Relaxed structures from a DFT study of these cases:
- bis(acetylacetonato)dicarbonylruthenium adsorbed on a full inhibitor layer of (dimethylamino)trimethylsilane (bound by SiMe3(NMe2) + H* → SiC3H9* + C2H7N; 0.7 per nm²) on methylated amorphous SiO2 (a model of SiOCH), with 2.8 Si-CH3 and 1.4 OH per nm²
- the reaction O-H* + Ru(acac)2(CO)2 → O-Ru(acac)(CO)2* + Hacac (Ru(acac)2(CO)2 = bis(acetylacetonato)dicarbonylruthenium) at a full inhibitor layer of (dimethylamino)trimethylsilane (bound by SiMe3(NMe2) + H* → SiC3H9* + C2H7N; 0.7 per nm²) on methylated amorphous SiO2 (a model of SiOCH), with 2.8 Si-CH3 and 1.4 OH per nm²
- the reaction Ru(acac)2(CO)2 → Ru(acac)2(CO)* + CO (Ru(acac)2(CO)2 = bis(acetylacetonato)dicarbonylruthenium) at a full inhibitor layer of (dimethylamino)trimethylsilane (bound by SiMe3(NMe2) + H* → SiC3H9* + C2H7N; 0.7 per nm²) on methylated amorphous SiO2 (a model of SiOCH), with 2.8 Si-CH3 and 1.4 OH per nm²
- the reaction O-[C3H9Si]* + Ru(acac)2(CO)2 → O-Ru(acac)(CO)2* + [C3H9Si]acac (Ru(acac)2(CO)2 = bis(acetylacetonato)dicarbonylruthenium) at a full inhibitor layer of (dimethylamino)trimethylsilane (bound by SiMe3(NMe2) + H* → SiC3H9* + C2H7N; 0.7 per nm²) on methylated amorphous SiO2 (a model of SiOCH), with 2.8 Si-CH3 and 1.4 OH per nm²

They can include metastable forms and reference structures, such as a clean host or a free molecule. Learned potentials proposed many of the starting structures, and made any amorphous part.

A slab (C19H42O62RuSi30), relaxed in r2SCAN+rVV10 with the first 34 atoms held:
154
Lattice="12.0481 0 0 -0.1842 12.0409 0 0 0 30" pbc="T T F"
H 6.495 8.504 6
H 1.397 2.37 6.221
H 5.891 4.253 6.189
H 11.44 11.547 6.236
O 0.269 11.591 6.618
O 0.771 2.226 6.933
O 8.161 3.645 7.092
H 10.633 4.226 7.212
Si 6.606 3.958 7.436
Si 6.571 8.685 7.449
Si 0.771 0.764 7.654
O 7.192 10.182 7.744
H 2.94 4.14 7.884
Si 9.444 3.98 8.027
O 5.941 2.668 8.148
O 7.549 7.546 8.092
O 5.076 8.57 8.086
O 2.237 0.405 8.21
O 6.488 5.182 8.481
O 9.145 0.083 8.704
O 11.695 0.874 8.784
O 9.067 5.368 8.81
O 3.884 10.753 8.875
O 9.703 2.679 8.951
Si 7.654 6.183 8.968
Si 7.948 10.878 9.001
Si 3.326 0.06 9.346
Si 10.2 1.178 9.301
Si 4.285 9.267 9.312
O 8.806 9.659 9.647
O 2.968 8.441 9.835
O 6.863 11.426 10.101
O 5.329 9.28 10.562
O 2.308 11.819 10.685
Si 3.016 4.299 9.332
O 3.016 5.894 9.475
O 4.475 1.164 9.664
Si 5.371 2.515 9.673
O 4.384 3.744 9.991
O 1.801 3.605 10.155
O 7.302 6.469 10.515
Si 2.85 7.026 10.585
O 6.538 2.637 10.819
O 10.328 1.081 10.903
Si 9.21 9.476 11.206
O 1.408 6.791 11.297
O 10.701 10.007 11.433
O 11.731 3.253 11.555
O 4.132 7.039 11.593
Si 1.301 3.318 11.67
O 9.019 7.966 11.721
Si 7.1 11.464 11.716
Si 10.476 2.315 11.94
O 9.054 3.147 11.88
Si 4.969 8.409 11.921
Si 7.585 2.415 12.045
Si 7.67 7.095 11.952
Si 2.008 0.302 12.129
O 7.932 0.849 12.053
O 8.195 10.357 12.091
O 1.978 1.935 12.217
O 0.317 11.84 12.317
O 6.409 7.974 12.519
O 1.688 4.576 12.652
Si 11.447 10.593 12.737
Si 1.162 6.124 12.762
O 5.88 11.257 12.755
O 3.976 9.26 12.868
O 7.983 5.961 13.033
O 0.318 9.355 13.222
O 2.74 11.633 13.263
O 10.78 1.783 13.421
O 11.71 6.129 13.381
O 7.099 2.758 13.555
H 9.258 3.911 13.7
O 1.94 7.178 13.745
O 10.39 11.19 13.821
Si 3.361 10.297 13.954
Si 1.142 8.5 14.32
Si 5.973 11.249 14.424
Si 10.331 0.635 14.479
H 4.133 5.436 14.506
O 9.258 4.312 14.579
Si 8.527 5.776 14.56
H 8.262 10.31 14.693
O 8.781 0.946 14.79
H 6.994 9.094 14.814
O 6.23 0.734 14.936
Si 7.414 1.842 14.914
Si 11.287 6.533 14.941
O 9.7 6.864 14.917
O 2.265 9.517 14.875
H 3.001 4.184 14.996
O 4.53 10.726 14.955
H 4.724 3.861 15.12
C 7.263 10.118 15.078
C 3.968 4.637 15.231
O 0.051 7.913 15.358
H 6.341 5.309 15.504
H 2.247 1.391 15.585
H 1.226 2.831 15.562
O 11.205 0.71 15.799
C 7.168 5.963 15.767
H 6.796 6.99 15.785
H 11.395 4.263 15.864
H 2.97 6.924 15.99
C 1.624 2.043 16.205
H 0.819 5.197 16.241
C 11.779 5.241 16.151
H 7.282 10.195 16.168
C 7.379 2.714 16.52
C 3.934 5.165 16.64
H 6.455 3.264 16.705
H 8.231 3.373 16.664
H 7.489 5.701 16.775
H 2.277 2.507 16.949
C 3.299 6.386 16.869
H 1.202 10.937 16.916
Si 0.239 1.077 16.988
H 11.386 5.489 17.141
H 7.43 1.922 17.272
O 4.475 4.423 17.526
H 2.847 9.026 17.525
H 1.307 8.196 17.636
C 0.694 11.52 17.688
H 10.879 2.929 17.845
C 3.003 6.974 18.105
C 2.287 8.294 18.11
H -0.113 10.907 18.096
C 11.326 2.026 18.268
H 7.735 7.754 18.291
H 1.413 11.706 18.489
H 10.514 1.39 18.63
H 9.133 6.845 18.93
H 11.94 2.312 19.122
C 8.101 7.14 19.113
H 2.165 8.652 19.13
O 5.955 6.205 19.152
C 7.193 5.958 19.307
O 3.252 6.497 19.258
C 7.749 4.718 19.643
Ru 4.441 4.857 19.559
H 7.412 1.413 19.658
H 8.825 4.677 19.741
O 5.802 3.328 19.753
C 7.06 3.512 19.822
C 3.026 3.696 19.837
H 8.896 2.376 19.918
O 2.165 2.957 20.019
H 8.071 7.754 20.017
C 7.842 2.276 20.165
H 7.751 2.097 21.24
C 4.5 5.216 21.381
O 4.531 5.435 22.506

A slab (C19H42O62RuSi30), relaxed in r2SCAN+rVV10 with the first 34 atoms held:
154
Lattice="12.0481 0 0 -0.1842 12.0409 0 0 0 30" pbc="T T F"
H 6.495 8.504 6
H 1.397 2.37 6.221
H 5.891 4.253 6.189
H 11.44 11.547 6.236
O 0.269 11.591 6.618
O 0.771 2.226 6.933
O 8.161 3.645 7.092
H 10.633 4.226 7.212
Si 6.606 3.958 7.436
Si 6.571 8.685 7.449
Si 0.771 0.764 7.654
O 7.192 10.182 7.744
H 2.94 4.14 7.884
Si 9.444 3.98 8.027
O 5.941 2.668 8.148
O 7.549 7.546 8.092
O 5.076 8.57 8.086
O 2.237 0.405 8.21
O 6.488 5.182 8.481
O 9.145 0.083 8.704
O 11.695 0.874 8.784
O 9.067 5.368 8.81
O 3.884 10.753 8.875
O 9.703 2.679 8.951
Si 7.654 6.183 8.968
Si 7.948 10.878 9.001
Si 3.326 0.06 9.346
Si 10.2 1.178 9.301
Si 4.285 9.267 9.312
O 8.806 9.659 9.647
O 2.968 8.441 9.835
O 6.863 11.426 10.101
O 5.329 9.28 10.562
O 2.308 11.819 10.685
Si 3.021 4.298 9.33
O 3.026 5.893 9.462
O 4.474 1.163 9.662
Si 5.368 2.513 9.669
O 4.386 3.743 9.992
O 1.806 3.599 10.149
O 7.304 6.465 10.515
Si 2.851 7.021 10.574
O 6.543 2.626 10.802
O 10.329 1.089 10.904
Si 9.2 9.483 11.214
O 1.403 6.778 11.268
O 11.734 3.263 11.542
O 10.676 10.033 11.483
O 4.132 7.034 11.585
Si 1.305 3.314 11.665
O 9.022 7.968 11.715
Si 7.091 11.469 11.716
Si 10.473 2.335 11.928
O 9.046 3.157 11.866
Si 7.679 7.09 11.949
Si 4.973 8.399 11.919
Si 7.583 2.416 12.031
Si 2.001 0.291 12.132
O 7.935 0.849 12.063
O 8.169 10.348 12.098
O 1.968 1.926 12.213
O 0.311 11.831 12.338
O 6.411 7.958 12.518
O 1.703 4.574 12.64
Si 1.161 6.118 12.738
O 5.86 11.275 12.745
Si 11.418 10.614 12.794
O 3.989 9.245 12.879
O 8.018 5.957 13.023
O 0.241 9.361 13.32
O 2.732 11.61 13.257
O 10.766 1.827 13.42
O 11.71 6.104 13.358
O 7.069 2.774 13.527
H 9.232 3.884 13.731
O 1.93 7.189 13.705
O 10.378 11.255 13.878
Si 3.355 10.279 13.957
Si 1.13 8.477 14.346
Si 5.957 11.263 14.412
Si 10.314 0.715 14.504
O 9.181 4.271 14.615
Si 8.521 5.769 14.563
O 8.764 1.031 14.832
H 7.031 9.131 14.777
H 8.264 10.39 14.777
O 6.213 0.752 14.919
Si 7.37 1.886 14.9
Si 11.315 6.454 14.939
O 9.731 6.801 14.944
O 2.264 9.495 14.878
O 4.519 10.738 14.952
C 7.249 10.154 15.087
H 6.263 5.446 15.426
H 3.959 6.982 15.43
O 0.093 7.813 15.394
C 7.124 6.052 15.71
H 6.822 7.101 15.668
O 11.21 0.881 15.817
H 11.407 4.135 15.763
H 0.867 5.012 16.082
C 11.825 5.093 16.068
H 3.386 5.438 16.115
H 7.174 10.201 16.177
C 3.58 6.49 16.325
C 7.217 2.801 16.485
H 6.301 3.392 16.528
H 2.634 6.978 16.581
H 8.065 3.45 16.682
H 7.376 5.828 16.747
H 11.192 9.969 16.739
H 0.797 10.586 16.844
H 3.702 0.122 17.1
H 11.5 5.309 17.089
H 5.422 0.47 17.304
H 7.162 2.05 17.277
C 11.855 10.626 17.307
Si 11.379 0.321 17.369
C 4.535 6.684 17.463
O 5.032 7.852 17.542
H 1.482 1.494 17.666
H 8.797 11.795 17.661
C 4.515 0.182 17.826
O 8.826 8.468 17.822
H 4.3 4.68 18.107
C 9.711 0.365 18.199
H 9.324 1.386 18.245
C 0.529 1.476 18.201
H 0.142 2.498 18.221
C 4.801 5.614 18.324
C 7.782 8.496 18.301
H -0.105 10.199 18.309
O 5.666 10.379 18.4
C 4.507 10.895 18.506
H 4.249 0.945 18.561
H 2.498 10.968 19.15
H 0.728 1.173 19.232
Ru 6.131 8.52 19.155
C 3.402 10.374 19.193
H 9.586 12.024 19.221
C 5.694 5.611 19.401
H 5.276 3.531 19.817
O 6.372 6.595 19.841
C 3.344 9.191 19.928
H 6.978 4.011 19.963
C 5.946 4.326 20.137
O 4.301 8.367 20.098
H 1.701 7.864 20.161
H 1.288 9.56 20.494
C 2.058 8.799 20.598
C 6.966 9.232 20.654
H 5.837 4.493 21.209
O 7.474 9.676 21.581
H 2.244 8.607 21.655

A slab (C19H42O62RuSi30), relaxed in r2SCAN+rVV10 with the first 34 atoms held:
154
Lattice="12.0481 0 0 -0.1842 12.0409 0 0 0 30" pbc="T T F"
H 6.495 8.504 6
H 1.397 2.37 6.221
H 5.891 4.253 6.189
H 11.44 11.547 6.236
O 0.269 11.591 6.618
O 0.771 2.226 6.933
O 8.161 3.645 7.092
H 10.633 4.226 7.212
Si 6.606 3.958 7.436
Si 6.571 8.685 7.449
Si 0.771 0.764 7.654
O 7.192 10.182 7.744
H 2.94 4.14 7.884
Si 9.444 3.98 8.027
O 5.941 2.668 8.148
O 7.549 7.546 8.092
O 5.076 8.57 8.086
O 2.237 0.405 8.21
O 6.488 5.182 8.481
O 9.145 0.083 8.704
O 11.695 0.874 8.784
O 9.067 5.368 8.81
O 3.884 10.753 8.875
O 9.703 2.679 8.951
Si 7.654 6.183 8.968
Si 7.948 10.878 9.001
Si 3.326 0.06 9.346
Si 10.2 1.178 9.301
Si 4.285 9.267 9.312
O 8.806 9.659 9.647
O 2.968 8.441 9.835
O 6.863 11.426 10.101
O 5.329 9.28 10.562
O 2.308 11.819 10.685
Si 3.02 4.3 9.33
O 3.027 5.895 9.467
O 4.474 1.162 9.662
Si 5.369 2.512 9.67
O 4.385 3.742 9.993
O 1.802 3.608 10.147
O 7.309 6.459 10.52
Si 2.852 7.023 10.579
O 6.538 2.62 10.811
O 10.333 1.093 10.903
Si 9.203 9.477 11.211
O 1.41 6.783 11.285
O 11.726 3.279 11.539
O 10.681 10.03 11.465
O 4.132 7.037 11.59
Si 1.297 3.324 11.662
O 9.021 7.964 11.718
Si 7.096 11.464 11.715
Si 10.471 2.341 11.926
O 9.04 3.156 11.869
Si 4.969 8.406 11.92
Si 7.583 2.406 12.038
Si 7.676 7.089 11.957
Si 2.004 0.298 12.13
O 7.943 0.841 12.061
O 8.173 10.342 12.096
O 1.957 1.932 12.203
O 0.323 11.818 12.343
O 6.407 7.965 12.517
O 1.708 4.575 12.644
O 5.867 11.265 12.746
Si 1.173 6.122 12.755
Si 11.423 10.601 12.78
O 3.978 9.255 12.873
O 7.998 5.972 13.052
O 0.238 9.336 13.291
O 2.756 11.643 13.255
O 10.775 1.825 13.41
O 11.723 6.116 13.371
O 7.075 2.745 13.54
H 9.22 3.898 13.741
O 1.949 7.19 13.726
O 10.38 11.242 13.858
Si 3.353 10.299 13.951
H 3.701 3.122 14.256
Si 1.131 8.482 14.34
Si 5.97 11.234 14.412
Si 10.346 0.703 14.495
O 9.174 4.279 14.627
Si 8.519 5.779 14.589
H 7.06 9.091 14.666
O 8.8 1.017 14.85
H 8.273 10.362 14.758
O 6.253 0.71 14.939
Si 7.395 1.86 14.915
O 9.737 6.812 14.948
O 2.238 9.537 14.86
Si 11.322 6.464 14.953
C 7.26 10.094 15.047
O 4.526 10.72 14.952
H 2.341 2.366 15.1
H 3.723 5.298 15.066
C 3.388 2.673 15.197
H 3.971 1.774 15.399
O 0.094 7.834 15.398
H 6.258 5.512 15.511
H 4.1 7.495 15.53
H 11.464 4.14 15.742
O 11.293 0.859 15.771
C 7.154 6.075 15.774
H 6.901 7.137 15.758
C 3.643 4.996 16.102
C 11.83 5.109 16.083
H 7.196 10.065 16.138
H 0.873 5.074 16.153
C 3.496 3.625 16.35
C 7.237 2.78 16.488
H 6.361 3.429 16.508
C 3.956 7.427 16.607
H 11.095 9.888 16.625
H 8.123 3.368 16.71
H 7.428 5.819 16.799
H 3.116 8.06 16.899
H 1.619 11.631 16.96
H 11.445 5.287 17.09
C 3.705 6.019 17.059
H 4.838 7.815 17.121
H 9.54 10.565 17.105
Si 11.498 0.24 17.302
H 7.098 2.035 17.277
C 10.609 10.557 17.338
O 3.432 3.084 17.501
H 1.714 1.23 17.615
C 1.268 0.234 17.664
H 9.477 1.3 18.219
O 3.56 5.907 18.319
H 10.722 10.115 18.332
H 10.864 2.385 18.367
C 10.544 1.345 18.457
H 1.268 11.89 18.671
H 7.912 4.156 18.973
O 5.42 4.129 19.227
Ru 3.351 4.112 19.287
C 1.5 4.19 19.306
O 0.355 4.251 19.365
H 10.672 1.047 19.5
C 6.152 3.223 19.74
C 7.611 3.564 19.835
H 3.652 11.595 19.832
H 8.243 2.683 19.921
O 3.329 2.219 20.077
C 5.708 1.987 20.223
C 4.382 1.544 20.313
H 6.47 1.296 20.556
C 4.114 0.124 20.723
H 7.761 4.182 20.725
C 3.368 4.94 20.951
H 4.8 11.696 21.176
H 3.268 0.09 21.408
O 3.383 5.453 21.977

A slab (C7H28O56Si30), relaxed in r2SCAN+rVV10 with the first 34 atoms held:
121
Lattice="12.0481 0 0 -0.1842 12.0409 0 0 0 27.5" pbc="T T F"
H 6.495 8.504 6
H 1.397 2.37 6.221
H 5.891 4.253 6.189
H 11.44 11.547 6.235
O 0.269 11.591 6.618
O 0.771 2.226 6.933
O 8.161 3.645 7.092
H 10.633 4.226 7.212
Si 6.606 3.958 7.436
Si 6.571 8.685 7.449
Si 0.771 0.764 7.654
O 7.192 10.182 7.743
H 2.94 4.14 7.884
Si 9.444 3.98 8.027
O 5.941 2.668 8.148
O 7.549 7.546 8.092
O 5.076 8.57 8.086
O 2.237 0.405 8.21
O 6.488 5.182 8.481
O 9.145 0.083 8.704
O 11.695 0.874 8.784
O 9.067 5.368 8.81
O 3.884 10.753 8.875
O 9.703 2.679 8.951
Si 7.654 6.183 8.968
Si 7.948 10.878 9
Si 3.326 0.06 9.347
Si 10.2 1.178 9.301
Si 4.285 9.267 9.312
O 8.806 9.659 9.647
O 2.968 8.441 9.835
O 6.863 11.426 10.101
O 5.329 9.28 10.562
O 2.308 11.819 10.685
Si 3.016 4.298 9.33
O 3.012 5.893 9.472
O 4.473 1.163 9.662
Si 5.368 2.514 9.67
O 4.385 3.745 9.99
O 1.803 3.599 10.149
O 7.306 6.462 10.517
Si 2.848 7.025 10.582
O 6.534 2.624 10.814
O 10.325 1.087 10.903
Si 9.203 9.48 11.212
O 1.406 6.796 11.292
O 11.726 3.266 11.534
O 10.683 10.022 11.474
O 4.132 7.035 11.586
Si 1.297 3.317 11.664
O 9.019 7.966 11.719
Si 7.095 11.467 11.715
Si 10.466 2.338 11.921
O 9.039 3.159 11.861
Si 4.968 8.403 11.919
Si 7.581 2.411 12.038
Si 7.674 7.091 11.952
Si 2.003 0.296 12.131
O 7.937 0.846 12.065
O 8.177 10.349 12.096
O 1.963 1.93 12.21
O 0.313 11.832 12.33
O 6.408 7.965 12.517
O 1.685 4.576 12.642
O 5.865 11.268 12.744
Si 1.158 6.122 12.755
Si 11.432 10.605 12.78
O 3.977 9.252 12.87
O 8.003 5.966 13.039
O 0.273 9.356 13.29
O 2.734 11.62 13.26
O 10.759 1.825 13.409
O 11.699 6.127 13.364
O 7.088 2.755 13.545
O 1.932 7.173 13.743
H 9.226 3.891 13.756
O 10.393 11.239 13.868
Si 3.353 10.286 13.956
Si 1.136 8.481 14.346
Si 5.965 11.247 14.409
Si 10.339 0.702 14.493
O 9.172 4.285 14.636
Si 8.502 5.777 14.58
H 7.071 9.112 14.665
H 8.275 10.389 14.757
O 6.24 0.725 14.935
O 8.792 1.004 14.851
Si 7.396 1.859 14.913
Si 11.302 6.483 14.943
O 2.264 9.503 14.882
O 4.528 10.722 14.949
O 9.712 6.813 14.962
C 7.264 10.116 15.046
H 6.226 5.487 15.427
O 0.064 7.856 15.387
C 7.101 6.061 15.732
H 6.831 7.119 15.712
O 11.273 0.878 15.776
H 11.443 4.168 15.769
H 0.88 5.085 16.095
C 11.837 5.136 16.077
H 7.199 10.087 16.137
C 7.257 2.77 16.5
H 6.366 3.397 16.525
H 8.129 3.381 16.715
H 11.086 9.918 16.708
H 7.353 5.803 16.761
H 1.653 11.604 16.774
H 11.5 5.343 17.096
H 9.562 10.651 17.21
Si 11.573 0.276 17.29
H 7.151 2.017 17.284
H 1.798 1.226 17.369
C 10.636 10.618 17.416
C 1.37 0.23 17.502
H 9.702 1.504 18.335
H 11.19 2.451 18.403
H 10.767 10.202 18.418
C 10.78 1.443 18.505
H 1.46 11.916 18.497
H 10.937 1.119 19.537

A slab (C7H28O56Si30), relaxed in r2SCAN+rVV10 with the first 34 atoms held:
121
Lattice="12.0481 0 0 -0.1842 12.0409 0 0 0 27.5" pbc="T T F"
H 6.495 8.504 6
H 1.397 2.37 6.221
H 5.891 4.253 6.189
H 11.44 11.547 6.235
O 0.269 11.591 6.618
O 0.771 2.226 6.933
O 8.161 3.645 7.092
H 10.633 4.226 7.212
Si 6.606 3.958 7.436
Si 6.571 8.685 7.449
Si 0.771 0.764 7.654
O 7.192 10.182 7.743
H 2.94 4.14 7.884
Si 9.444 3.98 8.027
O 5.941 2.668 8.148
O 7.549 7.546 8.092
O 5.076 8.57 8.086
O 2.237 0.405 8.21
O 6.488 5.182 8.481
O 9.145 0.083 8.704
O 11.695 0.874 8.784
O 9.067 5.368 8.81
O 3.884 10.753 8.875
O 9.703 2.679 8.951
Si 7.654 6.183 8.968
Si 7.948 10.878 9
Si 3.326 0.06 9.347
Si 10.2 1.178 9.301
Si 4.285 9.267 9.312
O 8.806 9.659 9.647
O 2.968 8.441 9.835
O 6.863 11.426 10.101
O 5.329 9.28 10.562
O 2.308 11.819 10.685
Si 3.016 4.299 9.331
O 3.014 5.894 9.468
O 4.473 1.164 9.664
Si 5.368 2.515 9.671
O 4.384 3.744 9.991
O 1.802 3.606 10.156
O 7.303 6.467 10.514
Si 2.85 7.024 10.581
O 6.539 2.631 10.811
O 10.325 1.085 10.904
Si 9.203 9.482 11.212
O 1.41 6.789 11.293
O 11.729 3.255 11.548
O 10.683 10.029 11.469
O 4.135 7.033 11.584
Si 1.299 3.317 11.67
O 9.02 7.968 11.72
Si 7.093 11.467 11.715
Si 10.472 2.323 11.938
O 9.047 3.15 11.883
Si 7.674 7.093 11.949
Si 4.97 8.401 11.917
Si 7.58 2.412 12.039
Si 2.006 0.298 12.13
O 7.933 0.847 12.057
O 8.177 10.351 12.097
O 1.974 1.932 12.214
O 0.315 11.84 12.332
O 6.41 7.967 12.517
O 1.679 4.574 12.655
O 5.865 11.269 12.747
Si 1.154 6.122 12.757
Si 11.436 10.607 12.774
O 3.978 9.25 12.866
O 7.996 5.959 13.027
O 0.291 9.36 13.263
O 2.737 11.619 13.259
O 10.776 1.806 13.425
O 11.692 6.135 13.358
O 7.073 2.756 13.542
H 9.215 3.893 13.736
O 1.927 7.169 13.749
O 10.404 11.228 13.874
Si 3.357 10.282 13.952
Si 1.134 8.486 14.337
Si 5.964 11.248 14.414
Si 10.326 0.683 14.507
O 9.183 4.29 14.617
Si 8.497 5.774 14.567
H 7.066 9.116 14.68
H 8.274 10.39 14.75
O 8.772 0.991 14.811
O 6.222 0.728 14.939
Si 7.386 1.855 14.907
Si 11.285 6.51 14.93
O 9.693 6.827 14.944
O 2.266 9.501 14.875
O 4.526 10.719 14.95
C 7.265 10.122 15.052
H 2.302 1.217 15.271
H 1.352 2.704 15.259
H 6.239 5.42 15.434
O 0.046 7.882 15.37
C 7.091 6.038 15.718
H 6.778 7.083 15.668
O 11.165 0.822 15.849
H 11.372 4.22 15.804
C 1.754 1.919 15.904
H 0.848 5.087 16.086
C 11.808 5.178 16.084
H 7.214 10.103 16.143
C 7.274 2.757 16.499
H 2.48 2.382 16.576
H 6.352 3.334 16.572
H 8.123 3.41 16.678
H 1.179 10.825 16.677
H 7.354 5.82 16.753
Si 0.402 1.061 16.859
H 11.498 5.42 17.103
H 7.247 1.996 17.283
C 0.786 11.447 17.482
H 11.407 3.038 17.939
H -0.033 10.905 17.96
H 1.584 11.565 18.22
C 11.832 2.094 18.28
H 11.058 1.557 18.832
H 0.593 2.323 18.978

A slab (C19H42O62RuSi30), relaxed in r2SCAN+rVV10 with the first 34 atoms held:
154
Lattice="12.0481 0 0 -0.1842 12.0409 0 0 0 30" pbc="T T F"
H 6.495 8.504 6
H 1.397 2.37 6.221
H 5.891 4.253 6.189
H 11.44 11.547 6.236
O 0.269 11.591 6.618
O 0.771 2.226 6.933
O 8.161 3.645 7.092
H 10.633 4.226 7.212
Si 6.606 3.958 7.436
Si 6.571 8.685 7.449
Si 0.771 0.764 7.654
O 7.192 10.182 7.744
H 2.94 4.14 7.884
Si 9.444 3.98 8.027
O 5.941 2.668 8.148
O 7.549 7.546 8.092
O 5.076 8.57 8.086
O 2.237 0.405 8.21
O 6.488 5.182 8.481
O 9.145 0.083 8.704
O 11.695 0.874 8.784
O 9.067 5.368 8.81
O 3.884 10.753 8.875
O 9.703 2.679 8.951
Si 7.654 6.183 8.968
Si 7.948 10.878 9.001
Si 3.326 0.06 9.346
Si 10.2 1.178 9.301
Si 4.285 9.267 9.312
O 8.806 9.659 9.647
O 2.968 8.441 9.835
O 6.863 11.426 10.101
O 5.329 9.28 10.562
O 2.308 11.819 10.685
Si 3.018 4.285 9.324
O 3.03 5.881 9.462
O 4.473 1.161 9.665
Si 5.365 2.516 9.66
O 4.378 3.739 9.993
O 1.807 3.551 10.119
O 7.331 6.36 10.556
Si 2.859 7.018 10.562
O 6.555 2.665 10.752
O 10.373 1.102 10.902
O 1.399 6.77 11.235
Si 9.187 9.478 11.209
O 10.673 9.977 11.531
Si 1.328 3.28 11.643
O 11.762 3.271 11.572
O 4.122 7.047 11.591
O 9.011 7.944 11.614
O 9.079 3.203 11.748
Si 7.105 11.513 11.727
Si 10.471 2.365 11.92
Si 7.633 2.471 11.943
Si 4.994 8.393 11.925
O 7.974 0.898 11.954
Si 7.706 7.05 11.97
Si 1.972 0.259 12.121
O 8.163 10.36 12.097
O 1.964 1.893 12.226
O 0.288 11.791 12.32
O 6.434 7.941 12.492
O 1.791 4.547 12.583
Si 1.201 6.072 12.685
Si 11.423 10.573 12.827
O 5.923 11.396 12.841
O 4.082 9.254 12.943
O 8.125 6.133 13.235
O 2.666 11.524 13.227
O 11.756 5.989 13.315
O 10.719 1.841 13.424
O 7.113 2.837 13.426
O 0.238 9.326 13.407
O 1.958 7.133 13.67
H 10.145 8.386 13.838
O 10.42 11.246 13.918
H 8.574 9.157 14.005
Si 3.339 10.254 13.977
H 3.218 4.018 14.403
Si 1.139 8.373 14.369
Si 10.228 0.7 14.466
C 9.263 8.465 14.472
Si 5.858 11.476 14.51
O 8.637 0.893 14.62
Si 8.628 6.755 14.686
Si 7.409 1.969 14.79
O 2.287 9.396 14.894
O 6.111 0.996 14.98
Si 11.525 6.106 14.956
O 4.4 10.916 14.972
O 5.476 5.396 15.059
O 9.945 5.944 15.231
H 1.932 0.339 15.271
H 4.472 3.169 15.281
H 6.789 9.367 15.313
C 3.714 3.948 15.375
H 6.228 6.067 15.391
O 0.123 7.59 15.385
H 9.588 8.886 15.424
H 8.047 10.629 15.386
C 6.99 10.426 15.487
H 1.61 2.031 15.613
H 11.846 3.803 15.632
H 1.345 4.66 15.609
C 4.382 5.24 15.716
O 7.44 6.589 15.755
O 10.916 0.938 15.89
C 0.295 4.747 15.872
H 8.718 3.607 15.97
C 1.695 1.043 16.07
H 2.988 3.654 16.127
C 7.787 3.073 16.188
H 7.021 3.824 16.359
H 11.805 10.21 16.383
H 6.696 10.633 16.521
C 3.779 6.121 16.612
H 2.552 1.052 16.749
Si 0.111 0.574 16.919
H 0.214 4.911 16.949
H 2.764 5.855 16.88
H 7.94 2.499 17.105
C 4.233 7.335 17.17
O 5.422 7.773 17.208
C -0.098 10.793 17.296
H 3.328 9.233 17.41
H 2.188 7.894 17.675
H 0.847 10.473 17.742
Ru 7.308 6.979 17.767
C 3.213 8.23 17.823
C 8.206 8.599 17.771
H 5.373 2.893 17.9
O 6.289 5.181 17.907
O 8.789 9.573 17.939
H 11.142 10.53 17.98
H 11.877 2.654 18.232
C 8.884 6.185 18.259
C 11.878 1.585 18.456
H 3.897 3.619 18.552
O 9.86 5.66 18.563
C 4.958 3.436 18.747
H 10.916 1.339 18.91
C 5.652 4.758 18.919
H 3.432 8.29 18.893
H 0.608 1.396 19.2
H 5.027 2.832 19.652
O 6.759 7.422 19.699
C 5.51 5.434 20.137
C 6.034 6.69 20.447
H 4.924 4.943 20.902
H 5.285 8.275 21.653
C 5.749 7.297 21.791
H 6.692 7.463 22.316
H 5.102 6.669 22.399
